Relaxed structures: GaTe

In GaTe, one Te atom in 16 was replaced by P, Se or I. All runs used one cell of 32 atoms, in which the atoms and the lattice relaxed.

GaTe (Fm-3m), relaxed in PBEsol:
{"group": "Fm-3m", "cell": {"a": 5.806}, "sites": [["Ga", "4a", 0, 0, 0], ["Te", "4b", 0, 0, 0.5]]}

GaTe (Fm-3m), relaxed in HSE12s:
{"group": "Fm-3m", "cell": {"a": 5.853}, "sites": [["Ga", "4a", 0, 0, 0], ["Te", "4b", 0, 0, 0.5]]}

P substituting for Te in GaTe (Fm-3m), 1 in 16, relaxed in PBEsol:
{"group": "R3m", "cell": {"a": 16.3, "c": 9.981}, "sites": [["Ga", "3a", 0, 0, 0.4994], ["Ga", "9b", 0, 0.5, 0.4995], ["Ga", "9b", 0.0752, 0.1504, 0.1498], ["Ga", "9b", 0.1524, 0.0762, 0.8469], ["Ga", "18c", 0.0001, 0.2501, 0.4995], ["P", "3a", 0, 0, 0.9986], ["Te", "9b", 0.083, 0.1661, 0.6673], ["Te", "9b", 0.1661, 0.0831, 0.3318], ["Te", "9b", 0.1669, 0.3338, 0.3333], ["Te", "18c", 0.0001, 0.2492, 0.9998]]}

P substituting for Te in GaTe (Fm-3m), 1 in 16, relaxed in r2SCAN:
{"group": "R3m", "cell": {"a": 16.472, "c": 10.095}, "sites": [["Ga", "3a", 0, 0, 0.4991], ["Ga", "9b", 0.0003, 0.5001, 0.4981], ["Ga", "9b", 0.0797, 0.1594, 0.1613], ["Ga", "9b", 0.1442, 0.0721, 0.859], ["Ga", "18c", 0.0836, 0.4168, 0.1673], ["P", "3a", 0, 0, 0.0038], ["Te", "9b", 0.0034, 0.5017, 0.9957], ["Te", "9b", 0.0826, 0.1651, 0.6671], ["Te", "9b", 0.1664, 0.0832, 0.3301], ["Te", "18c", 0.0849, 0.4177, 0.6632]]}

P substituting for Te in GaTe (Fm-3m), 1 in 16, relaxed in HSE06:
{"group": "R3m", "cell": {"a": 16.443, "c": 10.075}, "sites": [["Ga", "3a", 0, 0, 0.9989], ["Ga", "9b", 0.0002, 0.5001, 0.9981], ["Ga", "9b", 0.0794, 0.1588, 0.6605], ["Ga", "9b", 0.1449, 0.0725, 0.358], ["Ga", "18c", 0.0837, 0.4167, 0.6675], ["P", "3a", 0, 0, 0.5042], ["Te", "9b", 0.003, 0.5015, 0.4966], ["Te", "9b", 0.0826, 0.1651, 0.1672], ["Te", "9b", 0.1664, 0.0832, 0.8303], ["Te", "18c", 0.0847, 0.4177, 0.1634]]}

Se substituting for Te in GaTe (Fm-3m), 1 in 16, relaxed in PBEsol:
{"group": "Im-3m", "cell": {"a": 11.57}, "sites": [["Ga", "8c", 0.25, 0.25, 0.25], ["Ga", "12d", 0, 0.25, 0.5], ["Ga", "12e", 0, 0, 0.2422], ["Se", "2a", 0, 0, 0], ["Te", "6b", 0, 0, 0.5], ["Te", "24h", 0, 0.2491, 0.2491]]}

Se substituting for Te in GaTe (Fm-3m), 1 in 16, relaxed in r2SCAN:
{"group": "Im-3m", "cell": {"a": 11.685}, "sites": [["Ga", "8c", 0.25, 0.25, 0.25], ["Ga", "12d", 0, 0.25, 0.5], ["Ga", "12e", 0, 0, 0.2426], ["Se", "2a", 0, 0, 0], ["Te", "6b", 0, 0, 0.5], ["Te", "24h", 0, 0.2489, 0.2489]]}

Se substituting for Te in GaTe (Fm-3m), 1 in 16, relaxed in HSE06:
{"group": "Im-3m", "cell": {"a": 11.667}, "sites": [["Ga", "8c", 0.25, 0.25, 0.25], ["Ga", "12d", 0, 0.25, 0.5], ["Ga", "12e", 0, 0, 0.2424], ["Se", "2a", 0, 0, 0], ["Te", "6b", 0, 0, 0.5], ["Te", "24h", 0, 0.2489, 0.2489]]}

I substituting for Te in GaTe (Fm-3m), 1 in 16, relaxed in PBEsol:
{"group": "Im-3m", "cell": {"a": 11.653}, "sites": [["Ga", "8c", 0.25, 0.25, 0.25], ["Ga", "12d", 0, 0.25, 0.5], ["Ga", "12e", 0, 0, 0.2586], ["I", "2a", 0, 0, 0], ["Te", "6b", 0, 0, 0.5], ["Te", "24h", 0, 0.2494, 0.2494]]}

I substituting for Te in GaTe (Fm-3m), 1 in 16, relaxed in r2SCAN:
{"group": "Im-3m", "cell": {"a": 11.779}, "sites": [["Ga", "8c", 0.25, 0.25, 0.25], ["Ga", "12d", 0, 0.25, 0.5], ["Ga", "12e", 0, 0, 0.2599], ["I", "2a", 0, 0, 0], ["Te", "6b", 0, 0, 0.5], ["Te", "24h", 0, 0.2493, 0.2493]]}

I substituting for Te in GaTe (Fm-3m), 1 in 16, relaxed in HSE12s:
{"group": "Im-3m", "cell": {"a": 11.758}, "sites": [["Ga", "8c", 0.25, 0.25, 0.25], ["Ga", "12d", 0, 0.25, 0.5], ["Ga", "12e", 0, 0, 0.2597], ["I", "2a", 0, 0, 0], ["Te", "6b", 0, 0, 0.5], ["Te", "24h", 0, 0.2493, 0.2493]]}

I substituting for Te in GaTe (Fm-3m), 1 in 16, relaxed in HSE06:
{"group": "Im-3m", "cell": {"a": 11.762}, "sites": [["Ga", "8c", 0.25, 0.25, 0.25], ["Ga", "12d", 0, 0.25, 0.5], ["Ga", "12e", 0, 0, 0.2596], ["I", "2a", 0, 0, 0], ["Te", "6b", 0, 0, 0.5], ["Te", "24h", 0, 0.2493, 0.2493]]}
